Relaxed structures: P63/mmc Mg(10-11) on P4/mbm Hf3Si2(110)

4 cells of Mg(10-11) on 2 of Hf3Si2(110), with [01-1-1] along [001]; the film is strained by +1.1% and −3.9% in the plane and +1.2% along its normal. The learned potential PET-MAD placed the film on the substrate, for up to three pairs of terminations. DFT then relaxed up to 6 Å on each side of the interface, with the rest of the substrate held and the rest of the film rigid, and the same atoms of each slab alone.

The interface (Hf36Mg40Si24), relaxed in r2SCAN+rVV10:
100
Lattice="7.2888 0 0 0 9.8803 0 0 0 40.32" pbc="T T F"
Si 0 2.47 7.178
Si 3.645 2.47 7.178
Hf 1.821 0.759 8.276
Hf 5.465 0.759 8.276
Hf 1.82 4.182 8.275
Hf 5.464 4.182 8.275
Si 3.643 6.208 8.325
Si 7.287 6.208 8.325
Si 0 8.614 8.321
Si 3.645 8.614 8.321
Si 3.643 2.47 9.533
Si 7.287 2.47 9.533
Hf 1.822 7.413 9.979
Hf 5.466 7.413 9.979
Hf 3.643 0.004 10.765
Hf 7.287 0.004 10.765
Hf 3.642 4.935 10.764
Hf 7.286 4.935 10.764
Hf 1.821 2.472 11.51
Hf 5.465 2.472 11.51
Si 0.001 7.411 12.007
Si 3.646 7.411 12.007
Si 0 1.248 13.219
Si 3.644 1.248 13.219
Si 0 3.692 13.219
Si 3.644 3.692 13.219
Hf 1.822 5.699 13.219
Hf 5.467 5.699 13.219
Hf 1.822 9.122 13.219
Hf 5.467 9.122 13.219
Si 0 7.41 14.441
Si 3.644 7.41 14.441
Hf 1.822 2.47 14.93
Hf 5.467 2.47 14.93
Hf 0 0 15.689
Hf 3.644 0 15.689
Hf 0 4.94 15.689
Hf 3.644 4.94 15.689
Hf 1.824 7.399 16.485
Hf 5.465 7.422 16.482
Si 0.001 2.471 16.896
Si 3.643 2.471 16.907
Hf 1.828 0.744 18.139
Hf 5.463 4.186 18.147
Hf 5.462 0.741 18.172
Hf 1.826 4.22 18.16
Si 3.666 6.196 18.223
Si 7.268 6.191 18.223
Si 0.006 8.63 18.216
Si 3.64 8.633 18.227
Si 0.02 2.474 19.269
Si 3.624 2.474 19.304
Hf 1.823 7.356 19.93
Hf 5.467 7.471 19.977
Hf 0.174 0.028 20.652
Hf 3.478 0.045 20.691
Hf 3.768 4.913 20.666
Hf 7.151 4.906 20.668
Hf 5.502 2.405 21.08
Hf 1.782 2.536 21.151
Mg 0.087 7.385 22.714
Mg 3.547 7.475 22.817
Mg 5.557 9.793 23.102
Mg 1.89 4.927 23.161
Mg 1.699 0.116 23.344
Mg 5.377 5.013 23.302
Mg 3.751 2.4 23.412
Mg 7.155 2.579 23.559
Mg 5.633 7.455 25.433
Mg 3.82 0.001 25.593
Mg 0.163 5.009 25.623
Mg 1.98 2.498 25.677
Mg 1.552 7.773 25.683
Mg 3.388 5.342 25.816
Mg 6.987 0.346 25.891
Mg 5.189 2.859 25.958
Mg 1.963 0.317 28
Mg 0.141 2.787 28
Mg 5.607 5.257 28
Mg 3.785 7.727 28
Mg 5.018 0.796 28.378
Mg 3.196 3.266 28.378
Mg 1.373 5.736 28.378
Mg 6.84 8.206 28.378
Mg 0.029 0.746 30.454
Mg 5.496 3.216 30.454
Mg 3.673 5.686 30.454
Mg 1.851 8.156 30.454
Mg 3.111 1.196 30.826
Mg 1.289 3.666 30.826
Mg 6.756 6.136 30.826
Mg 4.933 8.606 30.826
Mg 5.382 1.177 32.946
Mg 3.56 3.647 32.946
Mg 1.738 6.117 32.946
Mg 7.204 8.587 32.946
Mg 1.205 1.547 33.25
Mg 6.672 4.018 33.25
Mg 4.849 6.488 33.25
Mg 3.027 8.958 33.25

The strained slab of P63/mmc Mg(10-11) alone (Mg40), relaxed in r2SCAN+rVV10:
40
Lattice="7.2888 0 0 0 9.8803 0 0 0 24" pbc="T T F"
Mg 3.942 2.111 6.979
Mg 2.118 4.579 6.978
Mg 0.297 7.051 6.98
Mg 5.762 9.52 6.978
Mg 1.587 0.006 7.278
Mg 7.052 2.475 7.279
Mg 5.231 4.946 7.279
Mg 3.407 7.414 7.279
Mg 2.036 2.444 9.357
Mg 0.215 4.915 9.357
Mg 5.681 7.385 9.357
Mg 3.859 9.855 9.357
Mg 6.96 0.406 9.734
Mg 5.138 2.877 9.736
Mg 3.315 5.346 9.734
Mg 1.493 7.817 9.736
Mg 1.969 0.357 11.814
Mg 0.147 2.827 11.814
Mg 5.614 5.298 11.814
Mg 3.792 7.768 11.814
Mg 5.024 0.836 12.192
Mg 3.202 3.306 12.192
Mg 1.38 5.777 12.192
Mg 6.846 8.247 12.192
Mg 0.036 0.786 14.268
Mg 5.502 3.256 14.268
Mg 3.68 5.726 14.268
Mg 1.858 8.196 14.268
Mg 3.118 1.236 14.64
Mg 1.296 3.706 14.64
Mg 6.762 6.176 14.64
Mg 4.94 8.647 14.64
Mg 5.388 1.217 16.76
Mg 3.566 3.687 16.76
Mg 1.744 6.157 16.76
Mg 7.211 8.627 16.76
Mg 1.211 1.588 17.064
Mg 6.678 4.058 17.064
Mg 4.856 6.528 17.064
Mg 3.034 8.998 17.064

The interface (Hf36Mg40Si24), relaxed in r2SCAN+rVV10:
100
Lattice="7.2888 0 0 0 9.8803 0 0 0 38.4" pbc="T T F"
Si 3.641 6.186 6.625
Si 7.286 6.186 6.625
Si 3.643 8.633 6.623
Si 7.287 8.633 6.623
Hf 1.818 0.688 6.778
Hf 5.463 0.688 6.778
Hf 1.82 4.252 6.775
Hf 5.465 4.252 6.775
Si 3.642 2.47 7.752
Si 7.287 2.47 7.752
Hf 1.821 7.409 8.284
Hf 5.466 7.409 8.284
Hf 3.642 0.009 9.107
Hf 7.286 0.009 9.107
Hf 3.641 4.93 9.106
Hf 7.286 4.93 9.106
Hf 1.821 2.471 9.836
Hf 5.466 2.471 9.836
Si 0.001 7.41 10.335
Si 3.646 7.41 10.335
Si 0 1.248 11.559
Si 3.644 1.248 11.559
Si 0 3.692 11.559
Si 3.644 3.692 11.559
Hf 1.822 5.699 11.559
Hf 5.467 5.699 11.559
Hf 1.822 9.122 11.559
Hf 5.467 9.122 11.559
Si 0 7.41 12.782
Si 3.644 7.41 12.782
Hf 1.822 2.47 13.271
Hf 5.467 2.47 13.271
Hf 0 0 14.03
Hf 3.644 0 14.03
Hf 0 4.94 14.03
Hf 3.644 4.94 14.03
Hf 1.822 7.417 14.792
Hf 5.467 7.404 14.793
Si 0.001 2.47 15.29
Si 3.644 2.47 15.287
Hf 1.822 0.755 16.549
Hf 5.467 0.767 16.517
Hf 1.822 4.171 16.525
Hf 5.468 4.192 16.54
Si 0.011 6.18 16.508
Si 3.634 6.178 16.507
Si 3.65 8.642 16.507
Si 7.282 8.642 16.506
Si 3.658 2.471 17.736
Si 7.278 2.473 17.747
Hf 1.824 7.445 18.19
Hf 5.463 7.373 18.177
Hf 3.777 0.026 19
Hf 7.159 0.03 18.995
Hf 0.114 4.917 19.005
Hf 3.531 4.911 19.004
Hf 1.846 2.358 19.702
Hf 5.448 2.581 19.751
Si 3.65 7.388 20.134
Si 7.27 7.433 20.12
Mg 5.513 5.771 21.245
Mg 1.849 9.042 21.159
Mg 1.767 6.13 21.472
Mg 5.411 8.746 21.467
Mg 7.133 1.005 21.987
Mg 0.246 3.799 21.963
Mg 3.748 1.154 22.05
Mg 3.446 3.947 22.081
Mg 3.868 7.066 23.803
Mg 7.1 7.474 24.012
Mg 5.709 4.574 24.233
Mg 2.1 9.57 24.226
Mg 5.303 0.079 24.5
Mg 0.403 2.222 24.475
Mg 1.619 5.03 24.501
Mg 3.427 2.528 24.732
Mg 0.239 0.018 26.644
Mg 5.705 2.488 26.644
Mg 3.883 4.958 26.644
Mg 2.061 7.428 26.644
Mg 3.293 0.497 27.022
Mg 1.471 2.967 27.022
Mg 6.938 5.437 27.022
Mg 5.116 7.907 27.022
Mg 5.593 0.447 29.098
Mg 3.771 2.917 29.098
Mg 1.949 5.387 29.098
Mg 0.127 7.857 29.098
Mg 1.387 0.897 29.47
Mg 6.853 3.367 29.47
Mg 5.031 5.837 29.47
Mg 3.209 8.307 29.47
Mg 3.658 0.878 31.59
Mg 1.835 3.348 31.59
Mg 0.013 5.818 31.59
Mg 5.48 8.288 31.59
Mg 6.769 1.249 31.894
Mg 4.947 3.719 31.894
Mg 3.125 6.189 31.894
Mg 1.303 8.659 31.894

The interface (Hf36Mg40Si24), relaxed in r2SCAN+rVV10:
100
Lattice="7.2888 0 0 0 9.8803 0 0 0 40.32" pbc="T T F"
Hf 1.821 2.475 7.443
Hf 5.465 2.475 7.443
Hf 0 0.01 8.033
Hf 3.645 0.01 8.033
Hf 3.643 4.935 8.035
Hf 7.287 4.935 8.035
Hf 1.822 7.411 8.879
Hf 5.466 7.411 8.879
Si 3.644 2.471 9.328
Si 7.288 2.471 9.328
Hf 1.823 0.754 10.509
Hf 5.467 0.754 10.509
Hf 1.823 4.19 10.51
Hf 5.467 4.19 10.51
Si 0.001 6.179 10.506
Si 3.645 6.179 10.506
Si 0.001 8.644 10.503
Si 3.645 8.644 10.503
Si 0.001 2.47 11.741
Si 3.645 2.47 11.741
Hf 1.823 7.412 12.211
Hf 5.467 7.412 12.211
Hf 0 0 12.971
Hf 3.644 0 12.971
Hf 0 4.94 12.971
Hf 3.644 4.94 12.971
Hf 1.822 2.47 13.73
Hf 5.467 2.47 13.73
Si 0 7.41 14.219
Si 3.644 7.41 14.219
Si 0 1.248 15.441
Si 3.644 1.248 15.441
Si 0 3.692 15.441
Si 3.644 3.692 15.441
Hf 1.822 5.699 15.441
Hf 5.467 5.699 15.441
Hf 1.822 9.122 15.441
Hf 5.467 9.122 15.441
Si 0.001 7.41 16.667
Si 3.643 7.411 16.667
Hf 1.823 2.469 17.155
Hf 5.465 2.47 17.157
Hf 0.002 4.95 17.904
Hf 3.642 4.951 17.906
Hf 3.649 9.871 17.903
Hf 7.285 9.869 17.902
Hf 1.824 7.411 18.704
Hf 5.465 7.408 18.697
Si 0 2.467 19.101
Si 3.644 2.471 19.114
Hf 1.826 0.757 20.336
Hf 5.469 4.17 20.349
Si 7.285 8.632 20.35
Hf 5.464 0.763 20.364
Hf 1.819 4.189 20.353
Si 3.654 6.191 20.358
Si 7.279 6.189 20.358
Si 3.648 8.635 20.357
Si 0.022 2.478 21.452
Si 3.621 2.467 21.487
Mg 1.834 7.368 22.168
Mg 5.45 7.471 22.252
Mg 3.694 4.92 22.878
Mg 7.224 4.949 22.941
Mg 0.102 9.861 22.862
Mg 3.537 0.03 22.962
Mg 5.515 2.425 23.274
Mg 1.76 2.52 23.409
Mg 0.152 7.382 25.037
Mg 3.406 7.646 25.225
Mg 1.968 4.926 25.335
Mg 5.622 9.782 25.279
Mg 3.811 2.391 25.515
Mg 5.237 5.212 25.498
Mg 1.554 0.224 25.578
Mg 7.026 2.749 25.744
Mg 3.785 0.224 27.723
Mg 1.962 2.694 27.723
Mg 0.14 5.164 27.723
Mg 5.607 7.634 27.723
Mg 6.84 0.703 28.101
Mg 5.017 3.173 28.101
Mg 3.195 5.643 28.101
Mg 1.373 8.113 28.101
Mg 1.851 0.653 30.177
Mg 0.029 3.123 30.177
Mg 5.495 5.593 30.177
Mg 3.673 8.063 30.177
Mg 4.933 1.103 30.549
Mg 3.111 3.573 30.549
Mg 1.289 6.043 30.549
Mg 6.755 8.513 30.549
Mg 7.204 1.083 32.669
Mg 5.382 3.554 32.669
Mg 3.559 6.024 32.669
Mg 1.737 8.494 32.669
Mg 3.027 1.454 32.973
Mg 1.205 3.924 32.973
Mg 6.671 6.394 32.973
Mg 4.849 8.864 32.973
